Relaxed structures: Fm-3m MgS(100) on P4mm PbTiO3(100)

5 cells of MgS(100) on 4 of PbTiO3(100), with [031] along [010]; the film is strained by +0.9% and −4.9% in the plane and +1.5% along its normal. The learned potential PET-MAD placed the film on the substrate, for up to three pairs of terminations. DFT then relaxed up to 6 Å on each side of the interface, with the rest of the substrate held and the rest of the film rigid, and the same atoms of each slab alone.

The strained slab of Fm-3m MgS(100) alone (35 Mg and 35 S atoms), relaxed in r2SCAN+rVV10:
70
Lattice="7.7907 0 0 0 8.2659 0 0 0 30.24" pbc="T T F"
S 5.562 1.219 7.16
S 0.887 2.872 7.16
S 4.004 4.526 7.16
S 7.12 6.179 7.16
S 2.446 7.832 7.16
Mg 0.108 0.393 7.359
Mg 3.225 2.046 7.359
Mg 6.341 3.699 7.359
Mg 1.666 5.353 7.359
Mg 4.783 7.006 7.359
Mg 5.562 1.22 9.815
Mg 0.888 2.873 9.815
Mg 4.004 4.526 9.815
Mg 7.12 6.179 9.815
Mg 2.446 7.832 9.815
S 0.109 0.393 9.884
S 3.225 2.046 9.884
S 6.341 3.7 9.884
S 1.667 5.353 9.884
S 4.783 7.006 9.884
Mg 0.109 0.394 12.492
S 5.563 1.221 12.492
Mg 3.225 2.048 12.492
S 0.888 2.874 12.492
Mg 6.342 3.701 12.492
S 4.005 4.527 12.492
Mg 1.667 5.354 12.492
S 7.121 6.181 12.492
Mg 4.784 7.007 12.492
S 2.446 7.834 12.492
S 0.109 0.394 15.121
Mg 5.563 1.221 15.121
S 3.225 2.048 15.121
Mg 0.888 2.874 15.121
S 6.342 3.701 15.121
Mg 4.005 4.527 15.121
S 1.667 5.354 15.121
Mg 7.121 6.181 15.121
S 4.784 7.007 15.121
Mg 2.446 7.834 15.121
Mg 0.109 0.394 17.749
S 5.563 1.221 17.749
Mg 3.225 2.048 17.749
S 0.888 2.874 17.749
Mg 6.342 3.701 17.749
S 4.005 4.527 17.749
Mg 1.667 5.354 17.749
S 7.121 6.181 17.749
Mg 4.784 7.007 17.749
S 2.446 7.834 17.749
S 0.108 0.391 20.343
S 3.225 2.044 20.343
S 6.341 3.697 20.343
S 1.666 5.35 20.343
S 4.783 7.003 20.343
Mg 5.562 1.22 20.431
Mg 0.887 2.873 20.431
Mg 4.004 4.526 20.431
Mg 7.12 6.179 20.431
Mg 2.446 7.833 20.431
Mg 0.108 0.392 22.872
Mg 3.224 2.045 22.872
Mg 6.34 3.699 22.872
Mg 1.666 5.352 22.872
Mg 4.782 7.005 22.872
S 5.562 1.217 23.07
S 0.888 2.87 23.07
S 4.004 4.523 23.07
S 7.12 6.176 23.07
S 2.446 7.829 23.07

The interface (35 Mg, 60 O, 20 Pb, 35 S and 20 Ti atoms), relaxed in r2SCAN+rVV10:
170
Lattice="7.7907 0 0 0 8.2659 0 0 0 50.4" pbc="T T F"
O 0.003 2.51 6.962
O 3.898 2.51 6.962
O 0.003 6.643 6.962
O 3.898 6.643 6.962
O 1.948 0.468 7.072
O 5.844 0.468 7.072
O 1.948 4.601 7.072
O 5.844 4.601 7.072
Ti 1.945 2.236 7.15
Ti 5.841 2.236 7.15
Ti 1.945 6.369 7.15
Ti 5.841 6.369 7.15
Pb 0 0.076 8.815
Pb 3.895 0.076 8.815
Pb 0 4.209 8.815
Pb 3.895 4.209 8.815
O 1.948 2.512 8.96
O 5.843 2.512 8.96
O 1.948 6.645 8.96
O 5.843 6.645 8.96
O 1.946 0.462 10.925
O 5.841 0.462 10.925
Ti 1.941 2.227 10.945
Ti 5.837 2.227 10.945
O 0.001 2.549 10.923
O 3.896 2.549 10.923
O 1.946 4.594 10.925
O 5.841 4.594 10.925
Ti 1.941 6.36 10.945
Ti 5.837 6.36 10.945
O 0.001 6.682 10.923
O 3.896 6.682 10.923
Pb 0 0.016 12.859
Pb 3.895 0.016 12.859
O 1.948 2.542 12.859
O 5.843 2.542 12.859
Pb 0 4.149 12.859
Pb 3.895 4.149 12.859
O 1.948 6.676 12.859
O 5.843 6.676 12.859
O 1.948 0.443 14.806
O 5.843 0.443 14.806
Ti 1.948 2.231 14.806
Ti 5.843 2.231 14.806
O 0 2.542 14.806
O 3.895 2.542 14.806
O 1.948 4.576 14.806
O 5.843 4.576 14.806
Ti 1.948 6.364 14.806
Ti 5.843 6.364 14.806
O 0 6.676 14.806
O 3.895 6.676 14.806
Pb 0 0.016 16.754
Pb 3.895 0.016 16.754
O 1.948 2.542 16.754
O 5.843 2.542 16.754
Pb 0 4.149 16.754
Pb 3.895 4.149 16.754
O 1.948 6.676 16.754
O 5.843 6.676 16.754
O 1.948 0.443 18.702
O 5.843 0.443 18.702
Ti 1.948 2.231 18.702
Ti 5.843 2.231 18.702
O 0 2.542 18.702
O 3.895 2.542 18.702
O 1.948 4.576 18.702
O 5.843 4.576 18.702
Ti 1.948 6.364 18.702
Ti 5.843 6.364 18.702
O 0 6.676 18.702
O 3.895 6.676 18.702
O 1.949 2.557 20.625
O 5.847 2.574 20.611
Pb 0.012 4.129 20.612
Pb 3.905 4.131 20.61
O 5.846 6.688 20.639
Pb 3.894 8.258 20.614
Pb 7.775 8.252 20.624
O 1.935 6.657 20.675
O 3.899 2.538 22.548
O 0.017 2.552 22.535
O 5.851 0.412 22.558
Ti 1.962 2.188 22.621
Ti 5.867 2.2 22.589
O 5.777 4.589 22.623
O 3.861 6.692 22.637
O 1.987 0.388 22.668
O 1.941 4.602 22.652
Ti 1.93 6.372 22.653
Ti 5.82 6.385 22.653
O 0.009 6.696 22.667
O 1.952 2.557 24.437
O 5.871 2.555 24.406
Pb 4.03 4.043 24.382
Pb 3.81 8.263 24.432
Pb 0.09 3.95 24.468
O 5.808 6.763 24.48
Pb 7.662 8.143 24.545
O 1.948 6.671 24.727
Mg 1.982 6.37 26.738
S 2.761 0.56 27.515
S 1.175 3.889 27.503
S 4.279 5.513 27.529
S 7.456 7.18 27.532
S 5.863 2.208 27.607
Mg 0.429 1.423 27.793
Mg 3.507 3.014 27.799
Mg 6.62 4.714 27.797
Mg 5.104 7.976 27.8
Mg 2.737 0.488 30.226
Mg 5.862 2.213 30.233
Mg 1.197 3.942 30.233
Mg 4.254 5.524 30.213
Mg 7.471 7.172 30.24
S 0.426 1.413 30.278
S 3.508 3.018 30.28
S 6.618 4.707 30.278
S 1.966 6.348 30.322
S 5.108 7.988 30.28
S 2.745 0.56 32.898
Mg 0.408 1.386 32.898
S 5.861 2.213 32.898
Mg 3.524 3.039 32.898
S 1.187 3.866 32.898
Mg 6.64 4.693 32.898
S 4.303 5.519 32.898
Mg 1.966 6.346 32.898
S 7.419 7.172 32.898
Mg 5.082 7.999 32.898
Mg 2.745 0.56 35.526
S 0.408 1.386 35.526
Mg 5.861 2.213 35.526
S 3.524 3.039 35.526
Mg 1.187 3.866 35.526
S 6.64 4.693 35.526
Mg 4.303 5.519 35.526
S 1.966 6.346 35.526
Mg 7.419 7.172 35.526
S 5.082 7.999 35.526
S 2.745 0.56 38.154
Mg 0.408 1.386 38.154
S 5.861 2.213 38.154
Mg 3.524 3.039 38.154
S 1.187 3.866 38.154
Mg 6.64 4.693 38.154
S 4.303 5.519 38.154
Mg 1.966 6.346 38.154
S 7.419 7.172 38.154
Mg 5.082 7.999 38.154
S 0.407 1.383 40.748
S 3.523 3.036 40.748
S 6.639 4.689 40.748
S 1.965 6.342 40.748
S 5.081 7.995 40.748
Mg 2.744 0.558 40.836
Mg 5.86 2.212 40.836
Mg 1.186 3.865 40.836
Mg 4.302 5.518 40.836
Mg 7.419 7.171 40.836
Mg 0.406 1.384 43.278
Mg 3.522 3.037 43.278
Mg 6.639 4.69 43.278
Mg 1.964 6.344 43.278
Mg 5.081 7.997 43.278
S 2.745 0.555 43.475
S 5.861 2.208 43.475
S 1.186 3.862 43.475
S 4.303 5.515 43.475
S 7.419 7.168 43.475
